Relaxed structures: R-3m Bi2GeTe4(0001) on I4/mmm PbF4(001)

6 cells of Bi2GeTe4(0001) on 5 of PbF4(001), with [1-210] along [100]; the film is strained by −1.2% and −4.9% in the plane and +3.6% along its normal. The learned potential PET-MAD placed the film on the substrate, for up to three pairs of terminations. DFT then relaxed up to 6 Å on each side of the interface, with the rest of the substrate held and the rest of the film rigid, and the same atoms of each slab alone.

The interface (24 Bi, 100 F, 12 Ge, 25 Pb and 48 Te atoms), relaxed in r2SCAN+rVV10:
209
Lattice="4.2807 0 0 0 21.4033 0 0 0 60.48" pbc="T T F"
F 4.27 0.003 6.502
F 4.27 4.284 6.502
F 4.27 8.565 6.502
F 4.27 12.845 6.502
F 4.27 17.126 6.502
F 4.274 2.141 8.417
F 2.136 4.276 8.417
F 4.274 6.421 8.417
F 2.136 8.557 8.417
F 4.274 10.702 8.417
F 2.136 12.838 8.417
F 4.274 14.983 8.417
F 2.136 17.118 8.417
F 4.274 19.264 8.417
F 2.136 21.399 8.417
Pb 4.277 0.001 8.458
Pb 4.277 4.282 8.458
Pb 4.277 8.563 8.458
Pb 4.277 12.843 8.458
Pb 4.277 17.124 8.458
F 0.001 0.005 10.428
F 0.001 4.285 10.428
F 0.001 8.566 10.428
F 0.001 12.847 10.428
F 0.001 17.127 10.428
F 2.142 2.143 10.48
F 2.142 6.423 10.48
F 2.142 10.704 10.48
F 2.142 14.985 10.48
F 2.142 19.265 10.48
F 2.14 0 12.453
F 0 2.14 12.453
Pb 2.14 2.14 12.453
F 2.14 4.281 12.453
F 0 6.421 12.453
Pb 2.14 6.421 12.453
F 2.14 8.561 12.453
F 0 10.702 12.453
Pb 2.14 10.702 12.453
F 2.14 12.842 12.453
F 0 14.982 12.453
Pb 2.14 14.982 12.453
F 2.14 17.123 12.453
F 0 19.263 12.453
Pb 2.14 19.263 12.453
F 0 0 14.317
F 0 4.281 14.317
F 0 8.561 14.317
F 0 12.842 14.317
F 0 17.123 14.317
F 2.14 2.14 14.434
F 2.14 6.421 14.434
F 2.14 10.702 14.434
F 2.14 14.982 14.434
F 2.14 19.263 14.434
Pb 0 0 16.298
F 2.14 0 16.298
F 0 2.14 16.298
Pb 0 4.281 16.298
F 2.14 4.281 16.298
F 0 6.421 16.298
Pb 0 8.561 16.298
F 2.14 8.561 16.298
F 0 10.702 16.298
Pb 0 12.842 16.298
F 2.14 12.842 16.298
F 0 14.982 16.298
Pb 0 17.123 16.298
F 2.14 17.123 16.298
F 0 19.263 16.298
F 2.14 2.14 18.163
F 2.14 6.421 18.163
F 2.14 10.702 18.163
F 2.14 14.982 18.163
F 2.14 19.263 18.163
F 0 0 18.28
F 0 4.281 18.28
F 0 8.561 18.28
F 0 12.842 18.28
F 0 17.123 18.28
F 2.14 0 20.144
F 0 2.14 20.144
Pb 2.14 2.14 20.144
F 2.14 4.281 20.144
F 0 6.421 20.144
Pb 2.14 6.421 20.144
F 2.14 8.561 20.144
F 0 10.702 20.144
Pb 2.14 10.702 20.144
F 2.14 12.842 20.144
F 0 14.982 20.144
Pb 2.14 14.982 20.144
F 2.14 17.123 20.144
F 0 19.263 20.144
Pb 2.14 19.263 20.144
F 4.166 0.047 21.907
F 0.082 4.33 21.924
F 4.206 8.628 21.928
F 4.219 12.888 21.917
F 0.068 17.182 21.896
F 2.172 2.12 22.148
F 2.118 6.414 22.146
F 2.14 10.699 22.143
F 2.161 14.968 22.144
F 2.106 19.253 22.146
Pb 3.951 0.21 23.886
Pb 0.244 4.48 23.91
Pb 4.072 8.757 23.914
Pb 4.061 13.049 23.899
Pb 0.237 17.335 23.88
F 1.825 0.098 24.118
F 2.373 4.388 24.149
F 4.248 6.611 24.124
F 1.933 12.945 24.143
F 0.042 15.169 24.115
F 2.367 17.232 24.114
F 0.025 2.328 24.152
F 1.941 8.701 24.158
F 4.144 10.89 24.157
F 4.184 19.455 24.154
F 3.803 0.26 25.937
F 4.006 13.047 25.949
F 0.355 17.295 25.929
F 0.36 4.563 25.966
F 4.014 8.761 25.969
Te 3.114 3.595 28.039
Te 1.063 7.183 27.988
Te 3.155 10.812 27.994
Te 1.052 14.422 28.028
Te 1.084 0.054 28.101
Te 3.126 17.96 28.085
Bi 1.01 2.487 29.843
Bi 3.171 6.039 29.781
Bi 1.032 9.606 29.76
Bi 3.176 13.204 29.783
Bi 1.013 16.783 29.847
Bi 3.189 20.337 29.889
Te 3.162 8.464 32.05
Te 3.146 1.341 32.102
Te 1.044 4.901 32.072
Te 1.037 12.037 32.052
Te 3.152 15.61 32.085
Te 1.05 19.176 32.113
Ge 1.027 0.169 33.729
Ge 3.167 3.737 33.729
Ge 1.027 7.304 33.729
Ge 3.167 10.871 33.729
Ge 1.027 14.438 33.729
Ge 3.167 18.006 33.729
Te 1.028 2.561 35.426
Te 3.168 6.128 35.426
Te 1.028 9.695 35.426
Te 3.168 13.262 35.426
Te 1.028 16.829 35.426
Te 3.168 20.397 35.426
Bi 3.166 1.382 37.582
Bi 1.026 4.949 37.582
Bi 3.166 8.517 37.582
Bi 1.026 12.084 37.582
Bi 3.166 15.651 37.582
Bi 1.026 19.218 37.582
Te 1.029 0.219 39.389
Te 3.169 3.786 39.389
Te 1.029 7.354 39.389
Te 3.169 10.921 39.389
Te 1.029 14.488 39.389
Te 3.169 18.055 39.389
Te 1.029 2.496 42.667
Te 3.17 6.063 42.667
Te 1.029 9.63 42.667
Te 3.17 13.197 42.667
Te 1.029 16.765 42.667
Te 3.17 20.332 42.667
Bi 3.169 1.336 44.477
Bi 1.028 4.903 44.477
Bi 3.169 8.47 44.477
Bi 1.028 12.038 44.477
Bi 3.169 15.605 44.477
Bi 1.028 19.172 44.477
Te 1.03 0.155 46.634
Te 3.17 3.723 46.634
Te 1.03 7.29 46.634
Te 3.17 10.857 46.634
Te 1.03 14.424 46.634
Te 3.17 17.992 46.634
Ge 1.027 2.548 48.329
Ge 3.167 6.115 48.329
Ge 1.027 9.682 48.329
Ge 3.167 13.249 48.329
Ge 1.027 16.817 48.329
Ge 3.167 20.384 48.329
Te 3.17 1.403 50.01
Te 1.03 4.97 50.01
Te 3.17 8.537 50.01
Te 1.03 12.104 50.01
Te 3.17 15.672 50.01
Te 1.03 19.239 50.01
Bi 1.031 0.251 52.174
Bi 3.171 3.819 52.174
Bi 1.031 7.386 52.174
Bi 3.171 10.953 52.174
Bi 1.031 14.52 52.174
Bi 3.171 18.087 52.174
Te 1.033 2.666 53.977
Te 3.173 6.234 53.977
Te 1.033 9.801 53.977
Te 3.173 13.368 53.977
Te 1.033 16.935 53.977
Te 3.173 20.502 53.977

The strained slab of R-3m Bi2GeTe4(0001) alone (24 Bi, 12 Ge and 48 Te atoms), relaxed in r2SCAN+rVV10:
84
Lattice="4.2807 0 0 0 21.4033 0 0 0 40.32" pbc="T T F"
Te 1.018 0.084 7.216
Te 3.159 3.651 7.215
Te 1.018 7.217 7.216
Te 3.159 10.785 7.216
Te 1.017 14.353 7.216
Te 3.159 17.919 7.216
Bi 1.018 2.486 9.017
Bi 3.158 6.053 9.017
Bi 1.018 9.619 9.017
Bi 3.158 13.188 9.016
Bi 1.018 16.755 9.017
Bi 3.158 20.321 9.017
Te 3.158 1.352 11.169
Te 1.017 4.919 11.17
Te 3.157 8.487 11.17
Te 1.017 12.054 11.169
Te 3.158 15.621 11.17
Te 1.017 19.188 11.17
Ge 1.015 0.194 12.864
Ge 3.155 3.761 12.864
Ge 1.015 7.328 12.864
Ge 3.155 10.896 12.864
Ge 1.015 14.463 12.864
Ge 3.155 18.03 12.864
Te 1.016 2.585 14.561
Te 3.156 6.152 14.561
Te 1.016 9.72 14.561
Te 3.156 13.287 14.561
Te 1.016 16.854 14.561
Te 3.156 20.421 14.561
Bi 3.155 1.407 16.716
Bi 1.014 4.974 16.716
Bi 3.155 8.541 16.716
Bi 1.014 12.108 16.716
Bi 3.155 15.676 16.716
Bi 1.014 19.243 16.716
Te 1.017 0.244 18.523
Te 3.157 3.811 18.523
Te 1.017 7.378 18.523
Te 3.157 10.945 18.523
Te 1.017 14.513 18.523
Te 3.157 18.08 18.523
Te 1.018 2.52 21.802
Te 3.158 6.088 21.802
Te 1.018 9.655 21.802
Te 3.158 13.222 21.802
Te 1.018 16.789 21.802
Te 3.158 20.357 21.802
Bi 3.157 1.361 23.611
Bi 1.017 4.928 23.611
Bi 3.157 8.495 23.611
Bi 1.017 12.062 23.611
Bi 3.157 15.63 23.611
Bi 1.017 19.197 23.611
Te 1.018 0.18 25.768
Te 3.159 3.747 25.768
Te 1.018 7.314 25.768
Te 3.159 10.882 25.768
Te 1.018 14.449 25.768
Te 3.159 18.016 25.768
Ge 1.015 2.572 27.464
Ge 3.155 6.139 27.464
Ge 1.015 9.707 27.464
Ge 3.155 13.274 27.464
Ge 1.015 16.841 27.464
Ge 3.155 20.408 27.464
Te 3.158 1.427 29.145
Te 1.018 4.995 29.145
Te 3.158 8.562 29.145
Te 1.018 12.129 29.145
Te 3.158 15.696 29.145
Te 1.018 19.263 29.145
Bi 1.019 0.276 31.309
Bi 3.159 3.843 31.309
Bi 1.019 7.41 31.309
Bi 3.159 10.977 31.309
Bi 1.019 14.545 31.309
Bi 3.159 18.112 31.309
Te 1.021 2.691 33.112
Te 3.162 6.258 33.112
Te 1.021 9.825 33.112
Te 3.162 13.393 33.112
Te 1.021 16.96 33.112
Te 3.162 20.527 33.112
